Relaxed point defects in Co10GeB3 (Fm-3m)

Each is one defect in a periodic cell, named by the atoms that it adds and removes. Nearby atoms may have rearranged, and its site needn't be the most stable one. Unless it was free, the lattice is the bulk crystal's, which may come from another functional.

One interstitial H atom (B12Co40Ge4H, net moment 46.7 μB), relaxed in r2SCAN with the lattice free:
57
Lattice="5.1737 -5.1737 0 -5.1772 -5.1772 0.0018 0.0018 0.0018 -10.3484" pbc="T T T"
B 2.264 -5.188 -10.344
B -0.011 -2.912 -10.344
Co -1.252 -6.428 -9.113
Co 1.243 -6.424 -9.109
Co -1.247 -3.934 -9.109
Co 1.24 -3.937 -9.11
Co 0.019 -8.629 -8.63
Co -3.453 -5.158 -8.63
Co 3.442 -5.152 -8.623
Co 0.024 -1.734 -8.623
B -0.007 -5.184 -8.073
Ge -2.568 -2.57 -7.727
Ge 2.583 -2.594 -7.731
B -0.007 -0.01 -7.444
Co -0.01 -6.936 -6.937
Co -1.76 -5.187 -6.937
Co 1.752 -5.206 -6.931
Co -0.03 -3.424 -6.931
Co -1.235 -9.116 -6.413
Co -3.939 -6.411 -6.413
Co -3.937 -3.94 -6.423
Co -1.226 -1.228 -6.407
H 0.705 -4.472 -5.882
B -0.001 -8.041 -5.18
Co -1.743 -6.919 -5.183
Co 1.753 -6.929 -5.17
B -2.865 -5.177 -5.18
B 2.892 -5.177 -5.171
Co -1.753 -3.423 -5.17
B -0.001 -2.285 -5.171
Co 1.746 -3.43 -5.147
Co -1.23 -9.115 -3.945
Co -3.939 -6.406 -3.945
Co -3.938 -3.941 -3.942
Co -1.234 -1.237 -3.93
Co 0.007 -6.917 -3.436
Co -1.741 -5.169 -3.436
Co 1.76 -5.182 -3.413
Co -0.006 -3.416 -3.413
B 0 -0.003 -2.919
Ge -2.586 -2.588 -2.617
Ge 2.58 -2.597 -2.642
B -0.002 -5.178 -2.308
Co 0.018 -8.622 -1.734
Co -3.446 -5.159 -1.734
Co 3.451 -5.147 -1.722
Co 0.03 -1.725 -1.722
Co -1.252 -6.428 -1.257
Co 1.238 -6.419 -1.245
Co -1.243 -3.938 -1.245
Co 1.243 -3.933 -1.242
B -0.008 -7.428 -0.008
B -2.252 -5.184 -0.008
Co 3.44 -3.45 -0.012
Co -3.44 -3.443 -0.005
Co -1.728 -1.73 -0.018
Co 1.726 -1.736 -0.012
